Relaxed point defects in Sr3CrN4 (Pbca)

Each is one defect in a periodic cell, named by the atoms that it adds and removes. Nearby atoms may have rearranged, and its site needn't be the most stable one. Unless it was free, the lattice is the bulk crystal's, which may come from another functional.

One N vacancy (Cr8N31Sr24, charge +2, atomic moments summing to 0.6 μB), relaxed in r2SCAN:
63
Lattice="-9.559 0 0 0 0 -10.1703 0 -11.2277 0" pbc="T T T"
N -3.603 -8.754 -10.054
N -6.598 -6.036 -10.141
N -1.189 -3.123 -10.12
N -7.734 -0.441 -10.079
Sr -5.988 -9.614 -9.91
Sr -8.353 -3.974 -9.895
Cr -1.884 -4.388 -9.176
Cr -2.884 -10.011 -9.13
Sr -9.271 -10.051 -8.912
Sr -5.064 -4.485 -8.885
N -4.111 -11.158 -8.59
N -0.66 -5.507 -8.617
Sr -7.754 -6.847 -7.963
Sr -6.403 -1.371 -7.979
N -1.991 -9.389 -7.759
N -2.775 -3.747 -7.823
N -6.909 -9.326 -7.475
N -7.505 -3.643 -7.437
Sr -2.109 -1.358 -7.382
Sr -2.879 -6.882 -7.341
N -5.468 -5.471 -6.625
Sr -4.492 -10.004 -6.402
Sr -0.286 -4.4 -6.412
Cr -6.647 -4.315 -6.077
Cr -7.629 -9.856 -6.044
Sr -3.556 -3.999 -5.356
Sr -1.365 -9.438 -5.224
N -1.132 -2.37 -5.203
N -6.677 -10.919 -5.133
N -8.421 -8.691 -5.142
N -3.664 -8.053 -5.087
N -1.807 -5.981 -5.101
N -5.897 -3.068 -5.14
N -2.972 -0.28 -5.099
N -7.764 -5.132 -5.016
Sr -5.989 -7.131 -4.764
Sr -8.289 -1.773 -4.716
Cr -1.822 -1.19 -4.155
Cr -2.92 -6.853 -4.087
Sr -9.279 -6.727 -3.77
Sr -5.008 -1.178 -3.783
N -0.577 -0.09 -3.601
N -4.108 -5.722 -3.491
Sr -7.751 -9.952 -2.791
N -2.046 -7.605 -2.78
Sr -6.593 -4.327 -2.787
N -2.647 -1.908 -2.795
N -6.854 -7.557 -2.362
N -7.529 -1.95 -2.329
Sr -2.916 -9.969 -2.175
Sr -1.896 -4.352 -2.208
N -5.456 -0.12 -1.564
N -8.908 -5.751 -1.533
Sr -4.508 -6.845 -1.288
Sr -0.285 -1.211 -1.323
Cr -7.705 -6.892 -1.001
Cr -6.643 -1.276 -0.995
Sr -1.221 -7.249 -0.3
Sr -3.539 -1.653 -0.343
N -8.425 -8.164 -0.058
N -5.888 -2.528 -0.088
N -1.79 -10.864 -0.005
N -2.972 -5.271 -0.038

One Sr vacancy (Cr8N32Sr23, charge -1, atomic moments summing to 0.7 μB), loosely relaxed in r2SCAN:
63
Lattice="-9.559 0 0 0 0 -10.1703 0 -11.2277 0" pbc="T T T"
N -8.417 -8.026 -10.112
N -2.96 -5.231 -10.109
N -7.759 -0.498 -10.122
N -6.623 -5.92 -10.027
N -1.178 -3.054 -10.039
Sr -8.343 -3.923 -9.802
Cr -2.963 -9.976 -9.275
Cr -1.862 -4.334 -9.087
Sr -9.311 -10.074 -8.977
N -4.093 -11.151 -8.667
Sr -5.06 -4.411 -8.747
N -0.644 -5.451 -8.537
Sr -6.614 -1.252 -7.964
N -2.113 -9.197 -7.945
Sr -7.671 -6.918 -7.805
N -6.837 -9.451 -7.747
N -2.736 -3.722 -7.721
N -7.448 -3.715 -7.352
Sr -1.88 -1.335 -7.406
Sr -2.882 -6.78 -7.179
N -8.946 -11.08 -6.719
Sr -4.453 -9.96 -6.511
N -5.388 -5.54 -6.532
Cr -7.682 -9.939 -6.315
Sr -0.214 -4.426 -6.285
Cr -6.618 -4.402 -5.983
N -8.364 -8.502 -5.635
Sr -1.179 -9.62 -5.469
N -6.536 -10.752 -5.314
N -3.06 -0.429 -5.25
Sr -3.515 -3.961 -5.212
N -1.104 -2.42 -5.141
N -1.721 -5.993 -5.002
N -7.729 -5.293 -4.977
N -5.911 -3.163 -5.021
N -3.544 -8.153 -4.946
Sr -5.961 -7.316 -4.66
Sr -8.376 -1.393 -4.718
Cr -1.961 -1.273 -4.182
Cr -2.831 -6.881 -3.996
Sr -5.157 -1.088 -3.841
Sr -9.173 -7.006 -3.684
N -0.848 -0.101 -3.579
N -4.058 -5.778 -3.453
N -2.817 -2.066 -2.88
Sr -6.654 -4.352 -2.812
N -1.977 -7.526 -2.633
Sr -2.871 -9.894 -2.331
N -7.564 -2.064 -2.318
N -6.802 -7.373 -2.232
Sr -1.794 -4.399 -2.153
N -8.95 -5.681 -1.495
N -5.411 -0.325 -1.541
Sr -0.247 -1.123 -1.381
Sr -4.51 -6.735 -1.208
Cr -6.668 -1.366 -0.999
Cr -7.714 -6.775 -0.909
Sr -3.582 -1.661 -0.377
N -1.827 -10.822 -0.121
Sr -6.173 -9.63 -0.116
N -3.736 -8.813 -0.111
Sr -1.259 -7.246 -0.149
N -5.934 -2.6 -0.023

One Cr vacancy (Cr7N32Sr24, charge -5, atomic moments summing to 0.7 μB), relaxed in r2SCAN:
63
Lattice="-9.559 0 0 0 0 -10.1703 0 -11.2277 0" pbc="T T T"
N -8.335 -8.003 -10.098
N -7.732 -0.274 -10.149
N -5.907 -2.367 -9.976
Sr -8.368 -3.926 -9.939
Sr -5.895 -9.506 -9.798
Cr -2.805 -9.898 -9.27
Cr -1.9 -4.335 -9.205
Sr -9.247 -10.071 -8.812
Sr -5.074 -4.373 -8.845
N -0.63 -5.367 -8.708
N -3.944 -11.023 -8.616
N -1.898 -9.088 -8.026
Sr -7.506 -6.838 -7.927
N -2.746 -3.712 -7.817
Sr -7.008 -1.305 -7.776
N -5.702 -8.334 -7.581
N -7.534 -3.77 -7.463
Sr -1.937 -1.359 -7.374
Sr -3.482 -7.165 -7.324
N -9.246 -0.557 -7.046
N -5.414 -5.392 -6.595
Sr -0.338 -4.485 -6.416
Sr -4.627 -10.136 -6.297
Cr -6.693 -4.367 -6.073
Sr -0.846 -9.894 -5.648
Sr -3.616 -4.022 -5.369
N -1.937 -6.049 -5.152
N -7.797 -5.283 -5.075
N -6.016 -3.122 -5.094
N -2.983 -0.575 -5.117
N -8.443 -8.628 -4.98
Sr -6.131 -7.426 -4.97
N -6.535 -10.981 -4.907
Sr -8.388 -1.575 -4.863
N -3.664 -8.27 -4.766
N -1.189 -2.74 -4.788
Cr -2.977 -6.867 -4.033
Cr -1.894 -1.366 -4.03
Sr -9.361 -6.829 -3.812
Sr -5.107 -1.238 -3.733
N -0.652 -0.196 -3.56
N -4.196 -5.686 -3.522
Sr -7.66 -9.917 -3.01
Sr -6.686 -4.454 -2.915
N -2.085 -7.361 -2.629
N -2.763 -1.923 -2.637
Sr -2.827 -9.834 -2.419
N -6.836 -7.494 -2.314
Sr -1.874 -4.335 -2.265
N -7.478 -2.072 -2.181
N -8.961 -5.713 -1.572
N -5.393 -0.175 -1.51
Sr -4.529 -6.782 -1.313
Sr -0.235 -1.154 -1.301
Cr -7.705 -6.799 -0.994
Cr -6.617 -1.234 -0.898
Sr -3.552 -1.537 -0.252
N -3.567 -8.756 -0.153
Sr -1.221 -7.237 -0.154
N -1.701 -10.775 -0.131
N -6.589 -5.809 -0.079
N -3.009 -5.242 -0.037
N -1.224 -3.074 -0.015

One interstitial N atom (Cr8N33Sr24, charge +1, atomic moments summing to 1.3 μB), loosely relaxed in r2SCAN:
65
Lattice="-9.559 0 0 0 0 -10.1703 0 -11.2277 0" pbc="T T T"
N -8.423 -8.082 -10.156
N -3.616 -8.74 -10.136
N -6.597 -5.978 -10.113
N -2.976 -5.265 -10.145
N -1.186 -3.136 -10.109
N -5.953 -2.465 -10.145
Sr -6 -9.547 -9.969
Sr -8.374 -3.983 -9.959
Cr -2.922 -9.985 -9.17
Cr -1.855 -4.388 -9.135
Sr -9.301 -10.05 -8.872
Sr -5.021 -4.413 -8.874
N -4.155 -11.097 -8.642
N -0.619 -5.5 -8.595
Sr -6.559 -1.023 -8.034
Sr -7.708 -6.983 -7.936
N -2.069 -9.311 -7.81
N -2.703 -3.746 -7.757
N -6.835 -9.353 -7.471
N -8.403 -2.751 -7.483
N -7.544 -3.689 -7.423
Sr -2.917 -6.949 -7.305
Sr -1.704 -1.379 -7.33
N -8.939 -11.048 -6.609
N -5.47 -5.533 -6.633
Sr -4.468 -10.089 -6.38
Sr -0.36 -4.544 -6.306
Cr -7.693 -9.979 -6.082
Cr -6.615 -4.465 -5.975
Sr -1.216 -9.641 -5.362
Sr -3.516 -3.991 -5.308
N -6.591 -10.895 -5.072
N -8.378 -8.728 -5.113
N -1.836 -6.061 -5.087
N -5.936 -3.244 -5.05
N -2.964 -0.472 -5.143
N -3.649 -8.168 -4.996
N -7.736 -5.306 -5.018
N -1.142 -2.579 -4.968
Sr -8.369 -1.619 -4.812
Sr -6.015 -7.353 -4.734
Cr -2.945 -6.91 -4.052
Cr -1.875 -1.301 -4.07
Sr -5.058 -1.211 -3.779
Sr -9.323 -6.878 -3.723
N -4.155 -5.767 -3.521
N -0.671 -0.149 -3.524
Sr -7.699 -10.011 -2.842
Sr -6.659 -4.372 -2.762
N -2.081 -7.551 -2.691
N -2.756 -1.956 -2.723
N -6.826 -7.602 -2.288
N -7.501 -1.976 -2.339
Sr -2.905 -9.965 -2.226
Sr -1.886 -4.348 -2.199
N -8.891 -5.741 -1.56
N -5.432 -0.139 -1.583
Sr -4.498 -6.81 -1.27
Sr -0.29 -1.201 -1.297
Cr -7.698 -6.876 -0.967
Cr -6.645 -1.252 -1.008
Sr -3.557 -1.621 -0.269
Sr -1.242 -7.261 -0.24
N -1.812 -10.864 -0.019
N -7.752 -0.317 -0.045

One interstitial N atom (Cr8N33Sr24, charge +3), loosely relaxed in r2SCAN:
65
Lattice="-9.559 0 0 0 0 -10.1703 0 -11.2277 0" pbc="T T T"
N -6.559 -6.027 -10.158
N -3.547 -8.717 -10.063
Sr -8.307 -4.02 -10.058
N -1.105 -3.163 -10.15
N -7.707 -0.394 -10.123
N -5.91 -2.499 -10.049
Sr -5.925 -9.566 -9.912
Cr -1.773 -4.416 -9.188
Cr -2.855 -10 -9.139
Sr -4.929 -4.484 -8.977
Sr -9.243 -10.089 -8.841
N -4.092 -11.11 -8.606
N -0.519 -5.516 -8.633
Sr -7.728 -7.037 -7.999
Sr -6.372 -0.983 -7.964
N -1.984 -9.375 -7.777
N -2.654 -3.772 -7.822
N -8.656 -2.485 -7.602
N -6.808 -9.414 -7.453
Sr -2.804 -7.025 -7.406
N -7.789 -3.24 -7.315
Sr -1.759 -1.32 -7.288
N -5.653 -5.407 -6.766
N -8.918 -11.111 -6.553
Sr -4.439 -10.075 -6.345
Sr -0.461 -4.512 -6.334
Cr -7.664 -10.007 -6.052
Cr -6.736 -4.319 -6.062
Sr -3.558 -3.996 -5.399
Sr -1.212 -9.628 -5.324
N -8.358 -8.72 -5.154
N -3.67 -8.092 -5.117
N -1.832 -6.054 -5.141
N -7.813 -5.17 -5.089
N -5.961 -3.181 -5.115
N -2.968 -0.451 -5.088
N -6.571 -10.881 -5.021
N -1.164 -2.59 -4.932
Sr -6.02 -7.285 -4.842
Sr -8.38 -1.607 -4.696
Cr -2.952 -6.89 -4.124
Cr -1.875 -1.294 -4.035
Sr -9.327 -6.857 -3.786
Sr -5.045 -1.214 -3.729
N -4.163 -5.735 -3.596
N -0.644 -0.161 -3.509
Sr -7.656 -9.934 -2.793
N -2.093 -7.584 -2.777
Sr -6.616 -4.422 -2.813
N -2.733 -1.921 -2.671
N -6.778 -7.539 -2.403
Sr -1.867 -4.328 -2.281
N -7.465 -2.045 -2.255
Sr -2.861 -10.004 -2.194
N -8.853 -5.776 -1.6
N -5.423 -0.176 -1.512
Sr -4.436 -6.846 -1.343
Sr -0.251 -1.199 -1.273
Cr -7.644 -6.905 -1.042
Cr -6.613 -1.302 -0.939
Sr -1.168 -7.284 -0.332
Sr -3.491 -1.645 -0.215
N -8.347 -8.187 -0.125
N -1.76 -10.872 0
N -2.872 -5.29 -0.039

One interstitial N atom (Cr8N33Sr24, charge -1), loosely relaxed in r2SCAN:
65
Lattice="-9.559 0 0 0 0 -10.1703 0 -11.2277 0" pbc="T T T"
N -8.432 -8.042 -10.129
N -6.585 -5.963 -10.133
N -1.202 -3.14 -10.115
N -5.977 -2.437 -10.148
Sr -5.997 -9.56 -9.943
Sr -8.38 -3.949 -9.792
Cr -2.922 -9.965 -9.188
Cr -1.896 -4.394 -9.149
Sr -9.306 -9.998 -8.877
Sr -5.068 -4.396 -8.855
N -4.182 -11.029 -8.682
N -0.682 -5.522 -8.6
Sr -6.725 -1.143 -7.985
Sr -7.647 -6.91 -7.927
N -2.083 -9.268 -7.829
N -2.753 -3.729 -7.795
N -8.551 -2.722 -7.465
N -6.812 -9.292 -7.435
Sr -1.343 -1.565 -7.375
Sr -2.964 -6.917 -7.288
N -7.578 -3.706 -7.326
N -5.443 -5.559 -6.673
N -8.926 -11.01 -6.641
Sr -4.444 -10.143 -6.394
Sr -0.25 -4.564 -6.303
Cr -7.679 -9.957 -6.075
Cr -6.634 -4.439 -6.013
Sr -1.224 -9.671 -5.377
Sr -3.533 -4.028 -5.356
N -6.577 -10.904 -5.093
N -8.385 -8.75 -5.072
N -1.832 -6.095 -5.108
N -2.934 -0.513 -5.139
N -3.658 -8.196 -4.996
N -7.735 -5.33 -4.978
N -5.936 -3.214 -5.038
Sr -8.337 -1.675 -4.893
Sr -6.013 -7.302 -4.768
N -1.138 -2.671 -4.845
Cr -2.929 -6.936 -4.064
Cr -1.862 -1.325 -4.044
Sr -5.051 -1.228 -3.779
Sr -9.304 -6.86 -3.734
N -4.129 -5.785 -3.518
N -0.642 -0.166 -3.536
Sr -7.691 -10.035 -2.876
Sr -6.711 -4.36 -2.81
N -2.054 -7.596 -2.714
N -2.749 -1.899 -2.656
N -7.486 -1.927 -2.358
N -6.849 -7.607 -2.282
Sr -2.905 -9.99 -2.223
Sr -1.883 -4.305 -2.223
N -8.907 -5.726 -1.553
N -5.412 -0.125 -1.582
Sr -4.516 -6.805 -1.288
Sr -0.281 -1.213 -1.301
Cr -7.706 -6.852 -0.963
Cr -6.649 -1.221 -1.01
Sr -1.259 -7.242 -0.253
Sr -3.561 -1.613 -0.201
N -7.767 -0.27 -0.066
N -1.797 -10.868 -0.017
N -3.612 -8.731 -0.012
N -3.012 -5.256 -0.01

One interstitial N atom (Cr8N33Sr24, charge -3), loosely relaxed in r2SCAN:
65
Lattice="-9.559 0 0 0 0 -10.1703 0 -11.2277 0" pbc="T T T"
N -7.754 -0.463 -10.148
Sr -5.888 -9.551 -9.83
Sr -8.356 -4.013 -9.845
Cr -2.825 -10.036 -9.265
Cr -1.899 -4.344 -9.18
Sr -9.239 -10.121 -8.891
Sr -5.084 -4.583 -8.79
N -4.05 -11.143 -8.636
N -0.669 -5.418 -8.635
N -1.941 -9.262 -7.972
N -5.107 -7.743 -8.009
Sr -6.576 -1.256 -7.98
Sr -7.342 -7.137 -7.933
N -2.761 -3.651 -7.83
N -7.059 -9.723 -7.58
N -7.487 -3.572 -7.371
Sr -3.007 -6.906 -7.304
Sr -1.898 -1.253 -7.331
N -9.099 -11.217 -6.57
Sr -4.646 -9.793 -6.589
N -5.363 -5.233 -6.436
Sr -0.261 -4.485 -6.395
Cr -7.815 -10.116 -6.12
Cr -6.642 -4.225 -5.972
Sr -1.275 -9.588 -5.454
N -8.431 -8.716 -5.276
Sr -3.542 -3.954 -5.269
N -6.673 -10.913 -5.066
N -1.154 -2.489 -5.087
N -2.96 -0.349 -5.138
N -1.787 -5.95 -4.996
N -7.74 -5.143 -4.959
N -5.923 -3.011 -4.978
N -3.568 -8.152 -4.891
Sr -5.919 -7.128 -4.858
Sr -8.331 -1.697 -4.794
Cr -1.865 -1.248 -4.124
Cr -2.867 -6.867 -3.982
Sr -9.23 -6.818 -3.82
Sr -5.038 -1.066 -3.822
N -0.668 -0.11 -3.517
N -4.106 -5.754 -3.407
Sr -7.68 -9.927 -2.877
Sr -6.583 -4.324 -2.761
N -2.742 -1.97 -2.798
N -1.962 -7.523 -2.655
N -6.891 -7.506 -2.438
Sr -2.778 -9.943 -2.311
N -7.52 -1.983 -2.33
Sr -1.858 -4.412 -2.204
N -9.004 -5.759 -1.563
N -5.452 -0.141 -1.568
Sr -0.243 -1.26 -1.338
Sr -4.517 -6.881 -1.167
Cr -7.733 -6.848 -1.054
Cr -6.631 -1.299 -1.002
Sr -3.541 -1.667 -0.308
N -3.473 -8.921 -0.205
Sr -1.204 -7.265 -0.169
N -1.718 -10.986 -0.055
N -8.359 -8.132 -0.067
N -6.644 -5.879 -0.137
N -5.889 -2.545 -0.054
N -2.984 -5.249 -0.032
N -1.167 -3.134 -0.007

One interstitial N atom (Cr8N33Sr24, charge +2, atomic moments summing to 0.6 μB), loosely relaxed in r2SCAN:
65
Lattice="-9.559 0 0 0 0 -10.1703 0 -11.2277 0" pbc="T T T"
N -3.554 -8.715 -10.083
N -6.563 -5.99 -10.145
N -1.127 -3.147 -10.133
N -5.928 -2.469 -10.113
Sr -5.936 -9.545 -9.956
Sr -8.331 -3.992 -10.031
Cr -2.87 -9.997 -9.151
Cr -1.794 -4.401 -9.169
Sr -9.258 -10.066 -8.858
Sr -4.952 -4.444 -8.934
N -4.11 -11.104 -8.629
N -0.541 -5.504 -8.622
Sr -7.701 -7.033 -7.968
Sr -6.458 -0.98 -8.046
N -2.01 -9.36 -7.786
N -2.664 -3.76 -7.798
N -8.569 -2.596 -7.6
N -6.814 -9.399 -7.476
Sr -2.842 -7.01 -7.379
N -7.661 -3.33 -7.294
Sr -1.722 -1.34 -7.313
N -5.605 -5.462 -6.728
N -8.923 -11.099 -6.588
Sr -4.448 -10.088 -6.368
Sr -0.413 -4.518 -6.322
Cr -7.673 -10.002 -6.079
Cr -6.7 -4.391 -5.999
Sr -3.541 -4.005 -5.375
Sr -1.21 -9.642 -5.345
N -8.361 -8.725 -5.155
N -6.579 -10.889 -5.055
N -3.654 -8.117 -5.093
N -1.823 -6.058 -5.128
N -2.96 -0.467 -5.122
N -7.782 -5.25 -5.046
N -5.948 -3.241 -5.047
N -1.151 -2.594 -4.926
Sr -6.01 -7.315 -4.795
Sr -8.381 -1.601 -4.736
Cr -2.941 -6.901 -4.108
Cr -1.874 -1.295 -4.045
Sr -9.323 -6.877 -3.76
Sr -5.043 -1.212 -3.762
N -4.154 -5.757 -3.576
N -0.659 -0.15 -3.511
Sr -7.649 -9.97 -2.817
N -2.08 -7.584 -2.757
Sr -6.627 -4.391 -2.774
N -2.748 -1.928 -2.689
N -6.781 -7.57 -2.35
Sr -1.862 -4.325 -2.269
N -7.473 -1.997 -2.31
Sr -2.881 -9.997 -2.206
N -8.854 -5.755 -1.592
N -5.401 -0.145 -1.564
Sr -4.437 -6.829 -1.319
Sr -0.256 -1.196 -1.283
Cr -7.652 -6.887 -1.014
Cr -6.617 -1.257 -0.992
Sr -1.185 -7.262 -0.309
Sr -3.512 -1.633 -0.241
N -8.369 -8.128 -0.065
N -1.769 -10.865 -0.014
N -2.903 -5.272 -0.02
N -7.711 -0.32 -0.032

One interstitial N atom (Cr8N33Sr24, charge -2, atomic moments summing to 0.7 μB), loosely relaxed in r2SCAN:
65
Lattice="-9.559 0 0 0 0 -10.1703 0 -11.2277 0" pbc="T T T"
N -1.153 -3.078 -10.113
N -7.737 -0.416 -10.144
Sr -5.899 -9.622 -9.856
Sr -8.378 -3.982 -9.841
Cr -2.827 -10.043 -9.214
Cr -1.897 -4.326 -9.178
Sr -9.218 -10.049 -8.857
Sr -5.052 -4.548 -8.825
N -4.054 -11.157 -8.619
N -4.944 -7.506 -8.589
N -0.703 -5.443 -8.625
Sr -7.232 -7.061 -8.04
N -1.973 -9.294 -7.889
Sr -6.611 -1.281 -7.943
N -2.779 -3.672 -7.817
N -6.952 -9.562 -7.497
N -7.52 -3.616 -7.37
Sr -2.926 -6.911 -7.296
Sr -1.868 -1.294 -7.337
N -8.997 -11.188 -6.592
Sr -4.559 -9.92 -6.504
N -5.44 -5.386 -6.501
Sr -0.269 -4.489 -6.384
Cr -7.751 -10.079 -6.079
Cr -6.668 -4.299 -5.998
Sr -1.241 -9.614 -5.387
Sr -3.573 -3.995 -5.31
N -8.406 -8.763 -5.156
N -6.609 -10.914 -5.058
N -1.159 -2.507 -5.077
N -2.966 -0.365 -5.136
N -3.63 -8.133 -4.971
N -1.831 -5.972 -5.022
N -7.769 -5.172 -4.964
N -5.929 -3.088 -5.023
Sr -5.983 -7.189 -4.753
Sr -8.332 -1.702 -4.803
Cr -1.866 -1.264 -4.115
Cr -2.919 -6.889 -4.003
Sr -9.288 -6.826 -3.805
Sr -5.035 -1.148 -3.803
N -0.654 -0.139 -3.53
N -4.131 -5.772 -3.416
Sr -7.68 -9.955 -2.861
Sr -6.619 -4.346 -2.751
N -2.732 -1.956 -2.771
N -2.009 -7.589 -2.705
N -6.929 -7.512 -2.409
Sr -2.812 -9.991 -2.265
N -7.5 -1.965 -2.334
Sr -1.859 -4.377 -2.232
N -9.058 -5.746 -1.582
N -5.422 -0.147 -1.566
Sr -0.243 -1.233 -1.323
Sr -4.554 -6.858 -1.088
Cr -7.767 -6.804 -1.051
Cr -6.624 -1.281 -0.993
Sr -3.536 -1.684 -0.288
Sr -1.224 -7.241 -0.216
N -6.697 -5.781 -0.18
N -3.483 -8.915 -0.14
N -2.962 -5.168 -0.086
N -1.709 -10.962 -0.012
N -8.364 -8.058 -0.011
N -5.907 -2.512 -0.021

One interstitial Cr atom (Cr9N32Sr24, charge +6), loosely relaxed in r2SCAN:
65
Lattice="-9.559 0 0 0 0 -10.1703 0 -11.2277 0" pbc="T T T"
Sr -6.173 -9.776 -10.047
N -1.272 -2.962 -9.973
Sr -8.452 -3.941 -9.855
N -6.453 -6.683 -9.518
Sr -9.526 -10.305 -9.155
Cr -1.931 -4.323 -9.105
Cr -3.122 -9.758 -9.035
Sr -5.016 -4.408 -8.96
N -4.197 -8.174 -8.863
N -4.137 -11.08 -8.627
N -0.684 -5.44 -8.565
Cr -5.604 -7.399 -8.172
Sr -6.589 -1.406 -8.076
N -1.984 -9.451 -7.829
N -2.833 -3.813 -7.728
Sr -8.423 -6.906 -7.609
N -6.524 -8.698 -7.454
N -7.419 -3.903 -7.508
Sr -2.145 -1.4 -7.414
Sr -2.709 -6.783 -7.168
N -5.398 -6.075 -7.009
N -8.581 -10.851 -6.905
Sr -4.353 -9.912 -6.358
Sr -0.239 -4.324 -6.332
Cr -7.514 -9.748 -6.194
Cr -6.572 -4.575 -6.21
Sr -1.059 -9.636 -5.508
N -5.833 -3.329 -5.344
N -1.114 -2.334 -5.272
N -6.49 -10.637 -5.165
N -8.342 -8.617 -5.24
N -7.643 -5.385 -5.171
Sr -3.392 -3.923 -5.221
N -2.97 -0.307 -5.149
Sr -8.328 -1.49 -4.97
N -3.421 -8.136 -4.86
N -1.694 -5.886 -4.937
Sr -5.852 -7.355 -4.653
Cr -1.827 -1.198 -4.212
Cr -2.821 -6.796 -3.957
Sr -5.047 -1.214 -3.914
Sr -9.234 -6.775 -3.642
N -0.597 -0.075 -3.649
N -4.124 -5.741 -3.454
Sr -7.696 -10.037 -2.902
Sr -6.55 -4.318 -2.887
N -2.68 -1.945 -2.887
Sr -2.85 -9.849 -2.763
N -2.02 -7.398 -2.55
N -7.56 -1.962 -2.563
Sr -2.03 -4.315 -2.153
N -6.645 -7.78 -2.083
N -5.553 -0.177 -1.685
Sr -0.309 -1.299 -1.507
N -8.536 -5.836 -1.359
Sr -4.34 -6.953 -1.172
Cr -6.711 -1.37 -1.173
Cr -7.573 -7.125 -0.808
Sr -3.639 -1.41 -0.498
N -2.3 -10.112 -0.303
N -5.937 -2.645 -0.293
Sr -1.169 -7.209 -0.219
N -8.49 -8.334 -0.077
N -7.815 -0.563 -0.078
N -2.959 -5.219 -0.003

One interstitial Cr atom (Cr9N32Sr24, charge +5, atomic moments summing to 0.9 μB), loosely relaxed in r2SCAN:
65
Lattice="-9.559 0 0 0 0 -10.1703 0 -11.2277 0" pbc="T T T"
Sr -6.179 -9.762 -10.019
N -1.254 -2.972 -9.986
Sr -8.436 -3.955 -9.855
N -6.416 -6.606 -9.58
Sr -9.522 -10.293 -9.142
Cr -1.925 -4.324 -9.112
Cr -3.129 -9.771 -9.038
Sr -5.017 -4.392 -8.951
N -4.185 -8.209 -8.915
N -4.137 -11.107 -8.625
N -0.686 -5.452 -8.569
Cr -5.588 -7.374 -8.174
Sr -6.602 -1.39 -8.067
N -1.986 -9.473 -7.823
N -2.819 -3.798 -7.737
Sr -8.394 -6.929 -7.635
N -7.441 -3.874 -7.494
N -6.52 -8.717 -7.402
Sr -2.134 -1.383 -7.413
Sr -2.705 -6.811 -7.186
N -5.416 -6.025 -6.98
N -8.572 -10.867 -6.908
Sr -4.372 -9.921 -6.363
Sr -0.244 -4.335 -6.336
Cr -7.508 -9.746 -6.191
Cr -6.586 -4.561 -6.204
Sr -1.055 -9.646 -5.513
N -5.829 -3.319 -5.334
N -1.115 -2.341 -5.268
N -8.347 -8.626 -5.222
N -7.656 -5.367 -5.158
Sr -3.406 -3.945 -5.242
N -6.487 -10.654 -5.146
N -2.973 -0.315 -5.147
Sr -8.323 -1.484 -4.97
N -3.425 -8.146 -4.859
N -1.698 -5.9 -4.948
Sr -5.857 -7.353 -4.675
Cr -1.831 -1.205 -4.21
Cr -2.822 -6.804 -3.96
Sr -5.054 -1.212 -3.911
Sr -9.229 -6.775 -3.642
N -0.605 -0.079 -3.645
N -4.118 -5.741 -3.457
Sr -7.68 -10.025 -2.909
Sr -6.557 -4.324 -2.885
N -2.681 -1.953 -2.882
Sr -2.86 -9.852 -2.76
N -2.015 -7.409 -2.558
N -7.562 -1.966 -2.553
Sr -2.02 -4.323 -2.161
N -6.647 -7.773 -2.087
N -5.554 -0.169 -1.678
Sr -0.31 -1.292 -1.5
N -8.551 -5.828 -1.364
Sr -4.36 -6.957 -1.162
Cr -6.713 -1.362 -1.166
Cr -7.572 -7.112 -0.802
Sr -3.641 -1.409 -0.493
N -2.295 -10.132 -0.305
N -5.935 -2.634 -0.286
Sr -1.176 -7.217 -0.225
N -8.495 -8.323 -0.071
N -7.822 -0.559 -0.076
N -2.958 -5.208 -0.01

N in place of one Sr atom (Cr8N33Sr23, charge +1), loosely relaxed in r2SCAN:
64
Lattice="-9.559 0 0 0 0 -10.1703 0 -11.2277 0" pbc="T T T"
N -7.675 -0.334 -10.13
Sr -8.331 -3.947 -10.009
N -1.178 -3.028 -10.033
Sr -6.115 -9.568 -9.746
N -3.544 -8.489 -9.351
Cr -1.833 -4.415 -9.198
Cr -2.76 -9.978 -9.146
Sr -5.046 -4.4 -8.923
N -0.594 -5.544 -8.703
N -3.82 -11.168 -8.52
Sr -7.792 -6.828 -8.102
Sr -6.856 -1.352 -7.952
N -1.216 -9.687 -7.905
N -0.493 -10.781 -7.776
N -2.71 -3.924 -7.778
N -7.537 -3.724 -7.514
Sr -2.986 -6.765 -7.367
Sr -2.054 -1.528 -7.345
N -6.719 -9.035 -7.244
N -9 -10.909 -6.994
N -5.412 -5.438 -6.662
Sr -4.543 -10.069 -6.384
Sr -0.279 -4.455 -6.439
Cr -7.686 -9.822 -6.108
Cr -6.658 -4.341 -6.144
Sr -1.238 -9.583 -5.283
Sr -3.584 -4.013 -5.308
N -6.706 -10.899 -5.192
N -5.972 -3.069 -5.193
N -8.399 -8.737 -5.05
N -3.584 -8.16 -5.127
N -1.803 -6.012 -5.106
N -7.748 -5.22 -5.107
N -1.179 -2.495 -5.092
N -3 -0.347 -5.094
Sr -5.978 -7.203 -4.921
Sr -8.39 -1.648 -4.69
Cr -2.905 -6.904 -4.109
Cr -1.897 -1.279 -4.097
Sr -9.275 -6.751 -3.804
Sr -5.123 -1.21 -3.807
N -4.11 -5.795 -3.54
N -0.684 -0.157 -3.531
Sr -6.631 -4.378 -2.889
N -2.078 -7.63 -2.76
N -2.81 -1.986 -2.808
Sr -7.62 -9.841 -2.744
Sr -3.108 -9.983 -2.578
N -6.744 -7.45 -2.492
N -7.526 -1.919 -2.302
Sr -1.802 -4.311 -2.221
N -5.433 -11.22 -1.591
N -8.877 -5.715 -1.615
Sr -4.409 -6.862 -1.264
Cr -7.608 -6.833 -1.116
Sr -0.27 -0.919 -1.096
Cr -6.624 -1.185 -0.991
N -2.105 -10.542 -0.399
Sr -3.559 -1.553 -0.381
Sr -1.08 -7.409 -0.314
N -8.246 -8.143 -0.24
N -6.522 -5.952 -0.065
N -2.914 -5.237 -0.103
N -5.879 -2.39 0
